Relaxed structures from a DFT study of an O vacancy near the interface of Al2O3 on Al0.25Ga0.75N(0001)

They can include metastable forms and reference structures, such as a clean host or a free molecule. Learned potentials proposed many of the starting structures, and made any amorphous part.

A reaction's end (Al71Ga56H5N75O78, charge +1), relaxed in r2SCAN:
285
Lattice="11.4785 0 0 -0.4415 11.47 0 -0.3357 -0.4538 23.5157" pbc="T T T"
N 3.492 0.88 0.024
N 5.571 3.176 0.037
N 2.526 3.997 0.131
N 10.948 4.788 0.13
N 7.837 5.491 0.069
N 0.802 10.088 0.069
N 0.355 1.679 0.199
N 8.72 2.396 0.159
N 4.706 6.291 0.204
N 6.917 8.591 0.182
N 6.534 0.162 0.315
N 1.733 7.079 0.28
N 10.037 7.844 0.323
N 3.947 9.326 0.257
N 9.114 10.918 0.335
Al 5.173 1.454 0.737
Ga 2.179 2.175 0.734
Ga 7.345 3.715 0.7
Ga 10.474 2.999 0.762
Ga 4.317 4.465 0.775
Ga 1.22 5.253 0.817
Ga 9.568 6 0.816
Ga 6.533 6.764 0.786
Ga 2.566 10.619 0.774
Ga 10.956 11.339 0.815
Al 8.28 0.716 0.887
Al 3.482 7.572 0.852
Ga 0.351 8.348 0.857
Ga 8.663 9.088 0.905
Al 5.664 9.835 0.865
N 5.167 1.393 2.673
N 2.15 2.168 2.703
N 10.511 2.967 2.707
N 7.391 3.726 2.687
N 4.311 4.49 2.728
N 6.516 6.799 2.735
N 3.393 7.56 2.735
N 5.656 9.893 2.747
N 2.549 10.668 2.727
N 8.234 0.682 2.761
N 1.236 5.304 2.761
N 9.606 6.014 2.762
N 0.39 8.306 2.793
N 8.719 9.091 2.816
N 10.946 11.371 2.752
Al 6.498 0.183 3.343
Al 3.44 0.932 3.341
Ga 5.632 3.193 3.324
Ga 2.544 3.976 3.347
Ga 0.362 1.698 3.358
Ga 8.73 2.475 3.354
Ga 10.946 4.747 3.379
Ga 7.826 5.503 3.357
Ga 4.746 6.284 3.357
Al 1.679 7.045 3.377
Ga 10.065 7.807 3.383
Ga 6.946 8.58 3.406
Ga 3.866 9.362 3.353
Ga 0.805 10.114 3.399
Ga 9.159 10.892 3.393
N 6.516 0.179 5.241
N 3.404 0.898 5.256
N 0.312 1.726 5.313
N 8.78 2.479 5.307
N 5.64 3.215 5.278
N 2.541 3.979 5.297
N 10.926 4.708 5.333
N 7.807 5.547 5.305
N 4.79 6.316 5.312
N 1.663 7.036 5.272
N 10.034 7.843 5.329
N 3.837 9.387 5.302
N 0.825 10.129 5.342
N 9.17 10.844 5.343
N 6.985 8.565 5.354
Ga 8.281 0.686 5.917
Ga 5.175 1.432 5.902
Ga 2.099 2.196 5.941
Al 10.5 2.964 5.94
Ga 7.412 3.736 5.91
Ga 4.316 4.507 5.89
Ga 1.218 5.257 5.949
Ga 9.604 6.027 5.909
Al 6.528 6.808 5.905
Ga 3.423 7.582 5.917
Ga 0.348 8.327 5.931
Al 8.732 9.09 5.92
Ga 5.63 9.869 5.915
Al 2.551 10.633 5.923
Ga 11.389 -0.078 5.953
N 10.493 2.912 7.846
N 4.27 4.496 7.833
N 9.619 6.019 7.841
N 6.532 6.813 7.79
N 8.75 9.109 7.813
N 2.571 10.61 7.825
N -0.052 -0.043 7.914
N 8.28 0.714 7.877
N 5.163 1.449 7.854
N 2.064 2.235 7.921
N 7.438 3.703 7.858
N 1.25 5.231 7.924
N 3.425 7.626 7.874
N 0.356 8.318 7.879
N 5.581 9.878 7.867
Al 8.747 2.458 8.449
Ga 5.635 3.241 8.433
Ga 4.756 6.302 8.399
Ga 6.965 8.62 8.422
Ga 6.503 0.195 8.496
Ga 3.4 0.925 8.499
Al 0.33 1.709 8.515
Al 2.569 3.98 8.476
Ga 10.897 4.733 8.515
Ga 7.852 5.527 8.457
Ga 1.673 7.048 8.507
Ga 10.057 7.794 8.483
Al 3.853 9.378 8.472
Ga 0.813 10.096 8.519
Ga 9.193 10.898 8.47
N 8.771 2.477 10.337
N 4.753 6.285 10.32
N 5.609 3.271 10.377
N 2.648 3.993 10.398
N 7.808 5.538 10.386
N 10.062 7.794 10.408
N 6.95 8.696 10.369
N 3.853 9.409 10.379
N 9.218 10.92 10.422
N 6.462 0.199 10.47
N 3.378 0.89 10.478
N 0.309 1.712 10.467
N 10.87 4.704 10.461
N 1.677 7.021 10.513
N 0.86 10.054 10.501
Ga 7.415 3.738 10.901
Ga 1.196 5.184 10.901
Ga 6.507 6.848 10.89
Ga 8.775 9.13 10.923
Ga 8.281 0.705 11.043
Ga 5.133 1.518 11.02
Ga 2.097 2.232 11.021
Al 10.451 2.961 11.016
Al 4.384 4.567 10.963
Ga 3.484 7.589 10.974
Al 5.604 9.895 10.97
Ga -0.044 -0.131 11.095
Ga 0.311 8.254 11.084
Al 2.562 10.607 11.115
Ga 9.485 6.063 11.385
H 8.31 0.746 12.582
O 4.735 4.753 12.727
O 6.57 7.254 12.697
O 5.37 9.829 12.72
O 7.365 3.412 12.765
O 1.101 4.928 12.759
O 3.835 7.427 12.789
O 9.095 9.058 12.791
O 4.767 2.034 12.859
O 10.411 2.922 12.87
O 2.635 10.811 12.929
O -0.174 10.874 12.934
O 1.899 2.356 12.972
O 0.132 7.884 13.155
Al 8.095 7.736 13.394
Al 0.543 3.418 13.62
Al 5.71 3.411 13.597
Al 8.772 2.806 13.728
Al 5.281 8.212 13.678
Al 3.944 5.964 13.811
Al 0.789 6.319 13.798
Al 10.67 9.449 13.802
Al 4.216 10.66 13.802
Al 3.36 2.196 13.977
H 10.149 7.27 14.094
Al 1.64 -0.186 14.19
O 8.665 1.24 14.627
O 10.983 5.447 14.674
O 2.357 6.153 14.668
O 9.376 7.358 14.699
O 6.971 8.514 14.718
O 5.506 0.353 14.814
O 4.111 3.612 14.836
O 5.09 6.718 14.9
O 4.251 9.253 14.861
O 3.051 0.786 15.041
O 0.396 0.865 15.022
O 6.619 2.861 15.082
O 8.981 3.844 15.114
Al 9.205 5.57 15.115
O 0.744 9.766 15.115
O 9.509 10.149 15.092
Al 10.146 0.436 15.273
Al 7.012 1.042 15.411
O 0.846 3.385 15.373
O 7.446 5.725 15.625
Al 8.008 9.513 15.805
Al 6.48 7.182 15.982
Al 7.379 4.006 16.266
Al -0.065 4.728 16.326
Al 4.484 0.756 16.358
Al 2.322 6.373 16.436
O 7.273 10.965 16.391
Al 0.547 1.933 16.549
Al 4.298 3.878 16.593
Al 4.024 9.023 16.56
O 2.481 8.125 16.709
O 10.312 1.244 16.799
Al 0.972 9.161 16.757
O 9.699 5.71 16.894
O 0.711 6.149 16.921
O 8.041 8.109 16.896
O 6.153 1.306 17.022
O 3.817 2.276 17.148
Al 9.625 7.44 17.247
O 5.319 7.928 17.205
O 5.878 4.354 17.291
O 3.24 5.141 17.295
O 10.786 8.763 17.329
O 3.938 10.657 17.288
O -0.218 3.403 17.534
O 8.468 3.665 17.698
Al 7.165 0.257 17.918
Al 9.605 2.357 17.948
O 1.493 1.325 17.979
O 1.535 9.818 18.359
O 8.477 1.085 18.643
Al 9.047 5.155 18.643
Al 3.294 2.246 18.842
Al 5.067 7.574 18.941
O 9.686 7.078 18.994
Al 10.328 9.297 19.038
Al 1.541 -0.059 19.109
Al 5.857 4.527 19.117
O 5.902 10.686 19.078
O 2.1 3.591 19.197
O 3.735 8.728 19.224
O 8.688 10.008 19.185
Al 4.085 10.569 19.218
O -0.625 10.978 19.216
Al 0.279 3.353 19.338
Al 2.909 5.224 19.26
O 4.634 5.915 19.308
O 1.681 6.564 19.373
O 3.394 0.523 19.455
O 10.532 2.077 19.483
O 10.653 4.83 19.495
Al 1.944 8.371 19.524
Al 9.83 0.412 19.586
O 4.775 3.166 19.568
O 7.506 5.096 19.604
Al -0.167 6.555 19.743
Al 7.115 9.598 19.729
O 6.506 8.002 19.785
O 0.123 8.422 19.956
O 1.59 -0.349 21.026
O 6.707 1.991 21.225
O 0.541 3.511 21.22
O 3.028 5.031 21.178
O 3.981 10.524 21.181
O 9.277 0.521 21.298
O 2.054 8.588 21.341
O 3.383 2.189 21.434
O 5.775 4.673 21.417
Al 5.215 2.835 21.46
O 8.931 3.762 21.476
O 10.821 6.269 21.482
O 7.238 9.665 21.492
Al 3.178 0.368 21.576
Al 7.576 5.036 21.554
O 8.013 6.833 21.605
O 4.818 7.556 21.58
O 10.02 9.198 21.602
Al 10.592 4.444 21.747
Al 0.487 9.52 21.656
Al 8.321 2.035 21.788
Al 2.228 3.546 21.773
Al 6.621 7.983 21.76
Al 4.452 5.811 21.858
Al 3.672 8.92 21.916
Al 9.623 7.452 22.015
Al 8.743 10.389 22.041
H 0.015 1.204 22.693
H 6.227 -0.306 22.805
H 1.362 6.642 22.775

A reaction's end (Al71Ga56H5N75O78, charge +1), relaxed in r2SCAN:
285
Lattice="11.4785 0 0 -0.4415 11.47 0 -0.3357 -0.4538 23.5157" pbc="T T T"
N 3.488 0.884 0.021
N 5.573 3.178 0.04
N 2.524 4 0.13
N 10.945 4.795 0.124
N 7.837 5.494 0.068
N 0.798 10.091 0.065
N 0.353 1.682 0.201
N 8.719 2.397 0.155
N 4.706 6.291 0.206
N 6.914 8.592 0.186
N 6.532 0.163 0.319
N 1.731 7.081 0.281
N 10.035 7.843 0.328
N 3.942 9.328 0.259
N 9.11 10.92 0.335
Al 5.172 1.457 0.734
Ga 2.178 2.178 0.732
Ga 7.345 3.718 0.695
Ga 10.472 3.003 0.756
Ga 4.318 4.464 0.775
Ga 1.217 5.256 0.814
Ga 9.565 6 0.817
Ga 6.534 6.763 0.787
Ga 2.561 10.623 0.769
Ga 10.953 11.339 0.813
Al 8.279 0.718 0.887
Al 3.481 7.572 0.854
Ga 0.35 8.352 0.856
Ga 8.661 9.091 0.906
Al 5.661 9.836 0.866
N 5.169 1.392 2.677
N 2.151 2.168 2.705
N 10.513 2.968 2.707
N 7.395 3.726 2.692
N 4.314 4.49 2.733
N 6.52 6.798 2.741
N 3.396 7.559 2.74
N 2.55 10.668 2.728
N 8.237 0.682 2.765
N 1.238 5.304 2.763
N 9.608 6.013 2.768
N 0.391 8.306 2.796
N 8.72 9.09 2.821
N 5.658 9.891 2.752
N 10.946 11.371 2.755
Al 6.5 0.182 3.346
Al 3.442 0.932 3.342
Ga 5.636 3.192 3.324
Ga 2.546 3.975 3.347
Ga 0.364 1.698 3.358
Ga 8.733 2.474 3.356
Ga 10.949 4.745 3.381
Ga 7.829 5.502 3.363
Ga 4.751 6.283 3.36
Al 1.68 7.044 3.379
Ga 10.067 7.807 3.385
Ga 6.949 8.579 3.413
Ga 3.868 9.364 3.354
Ga 0.806 10.114 3.401
Ga 9.161 10.891 3.397
N 6.523 0.175 5.249
N 3.409 0.896 5.261
N 0.317 1.722 5.317
N 8.788 2.474 5.316
N 5.648 3.211 5.284
N 2.547 3.976 5.3
N 10.934 4.704 5.338
N 7.814 5.544 5.318
N 4.8 6.314 5.322
N 1.668 7.034 5.277
N 10.038 7.84 5.336
N 3.845 9.387 5.308
N 0.831 10.127 5.348
N 6.991 8.561 5.367
N 9.175 10.838 5.352
Ga 8.288 0.68 5.926
Ga 5.18 1.427 5.906
Ga 2.103 2.192 5.945
Al 10.509 2.96 5.948
Ga 7.42 3.73 5.913
Ga 4.322 4.502 5.889
Ga 9.615 6.024 5.913
Al 6.537 6.804 5.917
Ga 3.43 7.582 5.916
Ga 0.352 8.326 5.936
Al 8.739 9.086 5.933
Ga 5.637 9.866 5.923
Al 2.556 10.632 5.928
Ga -0.085 -0.081 5.959
Ga 1.225 5.254 5.953
N 4.28 4.49 7.835
N 6.548 6.806 7.817
N 8.759 9.099 7.836
N 2.579 10.607 7.833
N -0.048 -0.049 7.922
N 8.29 0.704 7.891
N 5.171 1.443 7.863
N 2.07 2.231 7.929
N 10.506 2.908 7.859
N 7.45 3.693 7.868
N 1.263 5.227 7.931
N 9.638 6.012 7.85
N 3.439 7.626 7.874
N 0.361 8.316 7.886
N 5.595 9.872 7.884
Ga 5.643 3.234 8.435
Ga 4.756 6.295 8.391
Ga 6.977 8.623 8.438
Ga 6.511 0.193 8.511
Ga 3.403 0.923 8.509
Al 0.339 1.697 8.532
Al 8.762 2.447 8.458
Al 2.58 3.973 8.483
Ga 10.915 4.726 8.524
Ga 7.879 5.509 8.456
Ga 1.685 7.05 8.508
Ga 10.072 7.785 8.505
Al 3.862 9.377 8.479
Ga 0.817 10.094 8.53
Ga 9.205 10.889 8.493
N 8.79 2.464 10.348
N 4.774 6.282 10.322
N 5.623 3.266 10.381
N 2.673 3.99 10.405
N 7.848 5.521 10.403
N 10.081 7.772 10.437
N 6.955 8.682 10.423
N 3.866 9.411 10.387
N 9.222 10.895 10.447
N 6.468 0.195 10.49
N 3.378 0.893 10.488
N 0.315 1.692 10.484
N 10.892 4.702 10.481
N 1.707 7.028 10.495
N 0.865 10.052 10.502
Ga 6.539 6.84 10.791
Ga 7.43 3.713 10.903
Ga 1.23 5.198 10.899
Ga 5.128 1.517 11.028
Al 10.473 2.949 11.033
Al 4.407 4.562 10.972
Ga 3.501 7.592 10.98
Ga 8.797 9.108 10.973
Al 5.601 9.897 10.998
Ga -0.041 -0.158 11.148
Ga 8.294 0.691 11.062
Ga 2.093 2.236 11.053
Ga 0.345 8.256 11.12
Al 2.561 10.605 11.114
Ga 9.534 6.047 11.386
H 8.32 0.733 12.599
O 4.831 4.803 12.738
O 1.176 4.996 12.747
O 6.68 7.078 12.741
O 7.36 3.403 12.764
O 3.912 7.423 12.789
O 9.105 8.991 12.819
O 5.367 9.813 12.752
O 4.727 2.056 12.86
O 10.42 2.954 12.873
O 2.626 10.792 12.921
O 1.868 2.421 12.983
O -0.204 10.791 12.969
H 6.456 6.202 13.104
O 0.237 7.91 13.066
Al 5.707 3.387 13.611
Al 8.312 7.647 13.583
Al 8.786 2.817 13.726
Al 0.518 3.549 13.662
Al 3.934 5.96 13.834
Al 0.783 6.375 13.792
Al 5.253 8.265 13.765
Al 4.192 10.696 13.824
Al 10.664 9.3 13.885
Al 3.311 2.218 13.992
Al 1.612 -0.242 14.188
O 8.675 1.261 14.631
O -0.422 5.325 14.598
O 2.364 6.202 14.672
O 6.981 8.503 14.688
O 5.528 0.376 14.805
O 4.095 3.657 14.816
O 5.126 6.731 14.881
O 4.232 9.287 14.898
O 0.418 0.826 15.049
O 3.073 0.758 15.014
Al 9.303 5.632 15.009
O 9.54 7.478 14.953
O 6.618 2.881 15.092
O 8.982 3.894 15.07
O 0.754 9.707 15.112
O 9.489 10.163 15.099
Al 10.157 0.432 15.268
Al 7.028 1.059 15.427
O 0.887 3.362 15.401
O 7.48 5.781 15.528
Al 7.997 9.521 15.811
Al 6.512 7.206 16.02
Al 7.431 4.063 16.216
Al -0.072 4.714 16.333
Al 4.496 0.767 16.355
Al 2.314 6.383 16.443
O 7.254 10.974 16.39
Al 0.553 1.922 16.555
Al 4.314 3.901 16.583
Al 4.008 9.04 16.603
O 2.481 8.127 16.733
O 10.308 1.262 16.789
O 9.723 5.667 16.835
Al 0.969 9.157 16.767
O 0.689 6.17 16.866
O 7.973 8.136 16.938
O 6.151 1.318 17.03
Al 9.643 7.456 16.978
O 3.818 2.294 17.119
O 5.899 4.418 17.246
O 5.296 7.923 17.205
O 3.236 5.146 17.288
O 10.781 8.793 17.282
O 3.936 10.68 17.3
O -0.212 3.398 17.542
O 8.466 3.679 17.674
Al 7.16 0.264 17.925
O 1.512 1.322 17.983
Al 9.6 2.368 17.951
O 1.545 9.823 18.359
O 8.477 1.091 18.642
Al 9.056 5.213 18.584
Al 3.27 2.245 18.811
O 9.708 7.107 18.852
Al 5.058 7.577 18.946
Al 10.279 9.236 18.978
Al 1.518 -0.069 19.11
Al 5.867 4.541 19.083
O 5.893 10.694 19.085
O 2.093 3.596 19.195
O 3.73 8.736 19.221
O 8.669 10.012 19.185
Al 4.077 10.581 19.23
O -0.641 10.939 19.188
Al 0.268 3.363 19.341
Al 2.907 5.226 19.258
O 4.63 5.917 19.302
O 1.672 6.566 19.345
O 3.391 0.536 19.468
O 10.541 2.066 19.481
O 4.773 3.182 19.536
O 10.637 4.842 19.476
Al 1.931 8.373 19.516
Al 9.832 0.395 19.573
O 7.513 5.116 19.579
Al -0.194 6.572 19.694
Al 7.102 9.598 19.729
O 6.491 8.004 19.794
O 0.105 8.425 19.937
O 1.574 -0.341 21.022
O 6.703 1.994 21.217
O 0.536 3.529 21.217
O 3.024 5.041 21.176
O 3.969 10.525 21.185
O 9.276 0.521 21.292
O 2.039 8.59 21.334
O 3.388 2.204 21.436
Al 5.213 2.844 21.436
O 5.776 4.677 21.411
O 8.925 3.765 21.472
Al 7.577 5.042 21.53
O 10.801 6.282 21.451
O 7.228 9.669 21.495
Al 3.171 0.379 21.564
O 8.008 6.839 21.602
O 4.807 7.559 21.585
O 10.013 9.196 21.613
Al 0.466 9.522 21.638
Al 10.582 4.46 21.735
Al 8.32 2.035 21.777
Al 2.225 3.555 21.769
Al 6.613 7.987 21.76
Al 4.451 5.812 21.858
Al 3.656 8.92 21.915
Al 9.617 7.457 22.02
Al 8.737 10.391 22.037
H 0.013 1.204 22.695
H 6.226 -0.308 22.809
H 1.362 6.647 22.776

A reaction's end (Al71Ga56H5N75O78, charge +1), relaxed in r2SCAN:
285
Lattice="11.4785 0 0 -0.4415 11.47 0 -0.3357 -0.4538 23.5157" pbc="T T T"
N 3.487 0.882 0.023
N 5.57 3.175 0.037
N 2.523 3.998 0.129
N 10.945 4.792 0.125
N 7.836 5.492 0.067
N 0.796 10.089 0.067
N 0.353 1.681 0.199
N 8.718 2.398 0.156
N 4.705 6.29 0.202
N 6.914 8.592 0.183
N 6.532 0.163 0.316
N 1.731 7.079 0.28
N 10.034 7.843 0.327
N 3.943 9.327 0.256
N 9.11 10.919 0.333
Al 5.171 1.454 0.732
Ga 2.178 2.176 0.729
Ga 7.343 3.716 0.693
Ga 10.472 3.001 0.755
Ga 4.317 4.464 0.771
Ga 1.217 5.254 0.813
Ga 9.565 5.999 0.814
Ga 6.532 6.763 0.782
Al 3.482 7.572 0.848
Ga 2.562 10.62 0.767
Ga 10.952 11.338 0.81
Al 8.278 0.717 0.884
Ga 0.349 8.349 0.854
Ga 8.66 9.09 0.903
Al 5.661 9.836 0.862
N 5.171 1.391 2.674
N 2.154 2.165 2.702
N 10.515 2.966 2.706
N 7.395 3.724 2.687
N 4.316 4.488 2.727
N 6.521 6.797 2.736
N 3.398 7.557 2.734
N 5.659 9.89 2.747
N 2.553 10.665 2.725
N 8.238 0.68 2.761
N 1.24 5.301 2.761
N 9.61 6.011 2.765
N 0.393 8.303 2.793
N 8.723 9.088 2.817
N 10.948 11.369 2.751
Al 6.501 0.18 3.341
Al 3.444 0.929 3.337
Ga 5.637 3.19 3.321
Ga 2.549 3.972 3.342
Ga 0.367 1.695 3.352
Ga 8.733 2.472 3.35
Ga 10.95 4.743 3.376
Ga 7.83 5.5 3.355
Ga 4.751 6.281 3.353
Al 1.685 7.043 3.374
Ga 10.069 7.805 3.38
Ga 6.95 8.578 3.404
Ga 3.87 9.36 3.35
Ga 0.809 10.112 3.394
Ga 9.163 10.89 3.39
N 6.526 0.173 5.243
N 3.413 0.893 5.256
N 0.322 1.718 5.31
N 8.789 2.472 5.309
N 5.65 3.21 5.28
N 2.554 3.972 5.296
N 10.937 4.701 5.337
N 7.817 5.541 5.309
N 4.802 6.311 5.312
N 1.676 7.033 5.271
N 10.043 7.837 5.333
N 3.848 9.382 5.304
N 0.835 10.124 5.341
N 9.179 10.837 5.344
N 6.994 8.559 5.356
Ga 8.29 0.677 5.918
Ga 5.184 1.426 5.9
Ga 2.108 2.189 5.939
Al 10.511 2.951 5.934
Ga 7.422 3.729 5.909
Ga 4.329 4.504 5.89
Ga 1.235 5.252 5.938
Ga 9.614 6.021 5.906
Al 6.538 6.803 5.903
Ga 3.438 7.577 5.917
Ga 0.36 8.324 5.925
Al 8.739 9.084 5.922
Ga 5.641 9.864 5.916
Al 2.561 10.628 5.922
Ga -0.08 -0.086 5.951
N 10.51 2.894 7.843
N 4.288 4.494 7.837
N 6.55 6.805 7.793
N 8.762 9.098 7.821
N 2.585 10.603 7.826
N -0.041 -0.055 7.914
N 8.295 0.703 7.881
N 5.176 1.441 7.855
N 2.076 2.227 7.923
N 7.453 3.695 7.865
N 1.275 5.223 7.914
N 9.636 6.007 7.851
N 3.45 7.618 7.877
N 0.374 8.313 7.875
N 5.6 9.869 7.872
Al 8.762 2.445 8.45
Ga 5.645 3.231 8.434
Ga 7.856 5.518 8.445
Ga 4.781 6.296 8.414
Ga 6.976 8.608 8.438
Ga 6.516 0.187 8.5
Ga 3.412 0.918 8.503
Al 0.346 1.688 8.523
Al 2.59 3.969 8.473
Ga 10.934 4.707 8.465
Ga 1.696 7.045 8.501
Ga 10.08 7.796 8.464
Al 3.87 9.374 8.473
Ga 0.827 10.091 8.524
Ga 9.208 10.887 8.481
N 8.79 2.462 10.339
N 4.809 6.28 10.341
N 5.625 3.266 10.377
N 2.673 3.983 10.395
N 10.913 4.675 10.427
N 7.843 5.529 10.399
N 10.096 7.771 10.408
N 6.96 8.68 10.39
N 3.873 9.409 10.377
N 9.232 10.887 10.433
N 6.477 0.195 10.473
N 3.388 0.886 10.48
N 0.321 1.687 10.479
N 1.714 7.018 10.492
N 0.873 10.045 10.499
Ga 7.427 3.711 10.904
Ga 1.248 5.189 10.896
Ga 5.142 1.512 11.027
Ga 2.106 2.225 11.04
Al 10.47 2.929 11.023
Al 4.406 4.562 10.976
Ga 6.551 6.851 10.97
Ga 3.521 7.588 10.968
Ga 8.78 9.103 10.951
Al 5.617 9.895 10.985
Ga -0.037 -0.168 11.143
Ga 8.298 0.682 11.055
Ga 9.605 6.003 11.066
Ga 0.363 8.255 11.123
Al 2.573 10.6 11.115
H 8.331 0.71 12.592
O 4.749 4.763 12.74
O 1.09 4.971 12.736
H 9.331 6.057 12.673
O 5.386 9.842 12.735
O 7.36 3.415 12.759
O 6.732 7.258 12.782
O 3.923 7.441 12.772
O 9.124 8.996 12.789
O 4.755 2.033 12.856
O 10.405 2.96 12.864
O 2.631 10.794 12.921
O 1.887 2.4 12.973
O -0.202 10.785 12.965
O 0.219 7.894 13.057
Al 5.7 3.405 13.611
Al 0.527 3.488 13.634
Al 8.137 7.861 13.646
Al 8.768 2.843 13.744
Al 5.32 8.238 13.71
Al 3.967 5.995 13.813
Al 0.767 6.359 13.796
Al 4.211 10.679 13.815
Al 10.653 9.297 13.872
Al 3.338 2.184 13.981
Al 1.61 -0.252 14.194
O 8.67 1.277 14.629
O 11.009 5.408 14.643
O 2.369 6.177 14.639
O 5.52 0.369 14.822
O 4.117 3.588 14.837
O 6.92 8.611 14.805
O 5.106 6.746 14.913
O 9.398 7.469 14.882
O 4.234 9.268 14.865
O 3.056 0.748 15.022
O 0.405 0.828 15.039
O 6.636 2.889 15.086
O 8.96 3.945 15.067
Al 9.258 5.68 15.105
O 0.728 9.695 15.114
O 9.467 10.159 15.103
Al 10.143 0.435 15.266
Al 7.017 1.075 15.437
O 0.85 3.37 15.378
O 7.459 5.796 15.657
Al 7.993 9.567 15.905
Al 6.472 7.224 16.046
Al 7.401 4.067 16.244
Al -0.066 4.731 16.324
Al 4.477 0.761 16.36
Al 2.337 6.376 16.413
O 7.276 11.04 16.437
Al 0.543 1.925 16.551
Al 4.302 3.873 16.593
Al 4.006 9.038 16.564
O 2.483 8.123 16.716
O 10.298 1.265 16.789
Al 0.961 9.135 16.769
O 9.73 5.709 16.889
O 0.723 6.161 16.878
O 6.125 1.342 17.037
O 7.967 8.174 17.004
O 3.79 2.277 17.14
Al 9.6 7.476 17.085
O 5.279 7.941 17.231
O 5.879 4.371 17.277
O 3.241 5.141 17.284
O 10.768 8.789 17.304
O 3.93 10.667 17.296
O -0.213 3.41 17.536
O 8.473 3.688 17.675
Al 7.139 0.318 17.958
O 1.488 1.318 17.981
Al 9.604 2.376 17.954
O 1.535 9.813 18.358
Al 9.048 5.202 18.61
O 8.469 1.124 18.671
Al 3.273 2.243 18.834
O 9.693 7.125 18.918
Al 5.044 7.582 18.963
Al 10.281 9.252 19.015
Al 1.516 -0.071 19.106
Al 5.856 4.533 19.101
O 5.884 10.712 19.093
O 2.093 3.597 19.196
O 8.667 10.032 19.195
Al 4.069 10.576 19.226
O -0.643 10.948 19.203
Al 0.271 3.368 19.337
Al 2.898 5.23 19.251
O 4.623 5.916 19.31
O 3.719 8.738 19.252
O 1.666 6.568 19.36
O 3.38 0.527 19.465
O 10.546 2.074 19.48
O 10.636 4.846 19.485
Al 1.928 8.374 19.528
Al 9.83 0.408 19.58
O 4.771 3.168 19.556
O 7.505 5.11 19.589
Al -0.191 6.574 19.716
Al 7.096 9.61 19.726
O 6.487 8.014 19.797
O 0.11 8.431 19.954
O 1.573 -0.346 21.026
O 6.702 1.989 21.223
O 0.534 3.528 21.217
O 3.02 5.038 21.176
O 3.969 10.53 21.19
O 9.281 0.527 21.3
O 2.037 8.586 21.348
O 3.378 2.197 21.434
Al 5.21 2.837 21.445
O 5.773 4.673 21.412
O 8.924 3.766 21.473
Al 7.573 5.041 21.538
O 10.804 6.28 21.466
O 7.224 9.675 21.494
Al 3.166 0.373 21.568
O 8.004 6.838 21.603
O 4.808 7.557 21.584
O 10.007 9.197 21.609
Al 0.468 9.52 21.645
Al 10.582 4.457 21.737
Al 8.319 2.037 21.779
Al 2.222 3.554 21.768
Al 6.612 7.99 21.757
Al 4.448 5.81 21.853
Al 3.658 8.921 21.911
Al 9.613 7.457 22.018
Al 8.734 10.394 22.035
H 0.013 1.204 22.692
H 6.224 -0.308 22.806
H 1.361 6.644 22.774
